Relaxed surfaces of V2O5 (I4/m)

Miller indices refer to the conventional cell with roughly a = 14.7 Å, c = 3.6 Å. A slab's termination, or an adsorbate's site, needn't be the most stable one. Unless it was free, the lattice is the bulk crystal's, which may come from another functional.

A (110) slab (20 O and 8 V atoms), relaxed in r2SCAN+D4:
28
Lattice="3.5638 0 0 1.7819 10.4337 0 0 0 25.0216" pbc="T T F"
O 1.782 3.791 7.261
V 1.782 4.009 8.805
O 3.564 4.435 9.181
O 1.782 6.014 9.272
O 1.782 2.36 9.547
O 3.564 8.09 9.69
V 3.564 6.31 9.844
O 3.564 10.428 11.069
V 1.782 2.447 11.325
V 3.564 8.865 11.316
O 3.564 6.195 11.406
O 1.782 4.015 11.454
O 3.564 1.98 11.733
O 1.782 8.512 11.713
O 1.782 1.922 13.308
O 3.564 8.453 13.288
O 3.564 4.238 13.616
O 1.782 6.419 13.567
V 3.564 1.569 13.706
V 1.782 7.986 13.696
O 3.564 0.006 13.953
V 3.564 4.124 15.178
O 3.564 2.344 15.332
O 1.782 8.074 15.475
O 1.782 4.42 15.749
O 3.564 5.999 15.841
V 1.782 6.425 16.217
O 1.782 6.642 17.761

A (101) slab (60 O and 24 V atoms), relaxed in r2SCAN+D4 with the first 36 atoms held:
84
Lattice="10.5847 0 0 0.3 10.5805 0 0 0 25.003" pbc="T T F"
V 1.233 6.01 10.364
V 5.97 1.958 10.502
O 5.863 3.508 10.744
O 7.738 1.812 10.784
O 3.822 5.907 10.795
O 1.947 7.602 10.755
V 3.714 7.456 11.037
V 8.451 3.404 11.175
O 9.999 3.153 11.401
O 8.015 5.364 11.429
O 3.435 9.878 11.396
O 1.731 1.599 11.54
O 5.644 7.939 11.452
V 3.343 0.839 11.692
V 1.826 3.364 11.854
O 5.289 1.22 12.093
O 3.372 3.428 12.133
O 1.289 5.31 12.089
O 7.796 3.521 12.914
O 5.712 5.403 12.87
O 3.796 7.611 12.91
V 7.259 5.467 13.149
V 5.742 7.992 13.311
O 7.354 7.232 13.463
O 3.441 0.892 13.551
O 1.07 3.467 13.574
O 9.671 5.678 13.602
O 5.95 9.534 13.607
V 0.634 5.427 13.828
V 5.37 1.375 13.966
O 7.138 1.229 14.248
O 5.263 2.924 14.208
O 1.347 7.019 14.219
O 3.222 5.323 14.259
V 3.114 6.873 14.501
V 7.851 2.821 14.639
O 2.325 4.836 6.39
O 4.07 8.039 6.624
O 8.261 3.683 6.674
O 3.903 0.129 7.576
O 0.222 3.911 7.681
V 1.921 4.396 7.838
V 9.1 4.374 7.81
V 4.628 8.923 7.793
O 3.175 2.936 7.95
O 8.671 6.068 7.995
O 6.33 8.711 8.008
V 4.198 1.654 8.344
O 5.841 2.003 8.551
O 1.906 5.945 8.653
O 8.381 4.047 9.415
O 6.395 6.127 9.371
O 4.337 8.32 9.439
V 7.953 6.118 9.687
V 6.438 8.597 9.871
O 4.004 1.434 10.045
O 10.248 6.21 10.132
O 8.03 7.889 10.098
O 1.666 4.061 10.184
O 6.559 10.154 10.195
O 7.419 4.769 14.819
O 2.825 9.257 14.808
O 1.054 0.942 14.905
O 9.421 2.621 14.871
O 5.081 7.397 14.958
V 2.647 0.234 15.132
V 1.132 2.713 15.316
O 4.748 0.511 15.564
O 2.69 2.704 15.632
O 0.704 4.783 15.588
O 7.179 2.886 16.35
O 3.244 6.828 16.452
V 4.887 7.177 16.659
O 2.755 0.12 16.995
O 0.414 2.763 17.008
O 5.91 5.895 17.053
V 7.164 4.434 17.165
V 10.57 4.457 17.193
V 4.757 10.488 17.21
O 8.863 4.92 17.322
O 5.182 8.702 17.427
O 0.824 5.148 18.329
O 5.015 0.792 18.379
O 6.759 3.995 18.613

A (100) slab (40 O and 16 V atoms), relaxed in r2SCAN+D4:
56
Lattice="3.5638 0 0 0 14.7554 0 0 0 31.3542" pbc="T T F"
O 0 2.654 7.251
O 0 0.045 7.947
V 0 1.757 8.526
O 1.782 1.81 9.093
O 1.782 13.04 9.125
O 1.782 10.042 9.295
V 0 13.656 9.314
V 1.782 11.297 10.222
O 0 11.863 10.182
O 0 2.883 10.254
O 0 14.676 10.504
V 1.782 2.698 10.873
O 1.782 1.518 11.905
O 1.782 10.672 11.917
O 1.782 4.067 12.02
O 1.782 13.195 12.101
V 1.782 11.992 13.113
O 0 0.117 13.566
O 0 2.915 13.742
V 1.782 3.446 13.713
O 0 11.943 13.728
O 1.782 4.714 14.659
O 1.782 10.074 14.666
V 0 1.139 14.761
O 1.782 1.756 14.807
O 1.782 13.002 14.9
O 1.782 7.435 15.271
V 0 13.019 15.43
V 1.782 9.114 15.924
O 0 14.698 16.083
O 0 5.621 16.547
O 0 9.131 16.454
V 1.782 6.239 16.594
O 0 2.663 16.695
O 0 12.06 16.689
V 0 3.932 17.641
O 1.782 4.463 17.612
O 1.782 10.19 17.626
O 1.782 7.261 17.788
V 0 10.141 18.241
O 0 3.311 19.334
O 0 8.938 19.253
O 0 5.859 19.449
O 0 11.461 19.438
V 0 4.68 20.482
O 1.782 7.457 20.85
O 1.782 4.495 21.101
V 0 10.837 21.132
O 1.782 10.27 21.173
V 1.782 8.477 22.04
O 0 12.091 22.059
O 0 9.094 22.229
O 0 5.567 22.261
V 1.782 5.621 22.829
O 1.782 7.332 23.407
O 1.782 4.724 24.103

A (310) slab (60 O and 24 V atoms), relaxed in r2SCAN+D4:
84
Lattice="3.5638 0 0 1.7819 23.3304 0 0 0 31.9724" pbc="T T F"
O 1.782 12.733 7.26
O 3.564 17.67 7.499
O 3.564 20.363 7.663
O 1.782 15.625 8.056
V 3.564 16.149 8.431
V 1.782 13.623 8.539
V 3.564 19.11 8.589
O 3.564 14.173 8.683
O 1.782 18.982 9.145
O 1.782 12.487 9.946
O 3.564 16.736 9.884
O 3.564 19.628 10.588
O 1.782 14.819 10.928
V 1.782 19.255 11.115
V 1.782 13.354 11.5
O 1.782 17.808 11.717
O 3.564 3.36 11.939
O 3.564 13.108 12.069
O 1.782 8.302 12.172
O 1.782 11.013 12.36
O 1.782 20.185 12.641
O 3.564 6.255 12.73
O 3.564 15.945 12.845
V 1.782 6.779 13.107
V 3.564 4.254 13.217
V 1.782 9.724 13.278
O 1.782 4.804 13.358
O 1.782 13.743 13.516
O 3.564 9.583 13.792
O 3.564 18.543 13.904
V 3.564 13.595 14.024
V 1.782 19.057 14.046
V 3.564 16.535 14.301
O 1.782 17.105 14.543
O 3.564 3.119 14.623
O 1.782 7.375 14.555
O 3.564 12.289 14.918
O 1.782 10.233 15.227
O 3.564 14.98 15.176
O 1.782 19.958 15.347
O 3.564 5.456 15.582
V 3.564 10 15.8
V 3.564 3.999 16.173
O 3.564 8.542 16.391
O 3.564 17.371 16.625
O 1.782 3.765 16.745
O 1.782 22.348 16.797
O 3.564 1.709 17.054
O 3.564 10.88 17.349
O 1.782 6.624 17.417
O 3.564 20.224 17.429
V 1.782 20.794 17.671
V 3.564 0.403 17.948
V 3.564 18.272 17.926
O 1.782 18.785 18.069
O 3.564 4.415 18.181
O 1.782 0.255 18.457
O 1.782 9.194 18.615
V 1.782 4.274 18.695
V 3.564 9.744 18.755
V 1.782 7.219 18.866
O 1.782 21.384 19.128
O 3.564 7.743 19.243
O 3.564 17.144 19.332
O 1.782 2.985 19.613
O 1.782 5.696 19.8
O 3.564 0.89 19.904
O 3.564 10.639 20.033
O 3.564 19.521 20.256
V 1.782 0.644 20.473
V 3.564 18.073 20.857
O 3.564 22.51 21.045
O 1.782 17.701 21.385
O 1.782 1.511 22.027
O 1.782 20.592 22.088
O 3.564 18.346 22.827
O 1.782 23.156 23.289
V 1.782 0.375 23.433
V 1.782 18.218 23.383
V 1.782 21.18 23.541
O 3.564 21.703 23.917
O 1.782 16.965 24.309
O 1.782 19.659 24.473
O 1.782 1.266 24.713
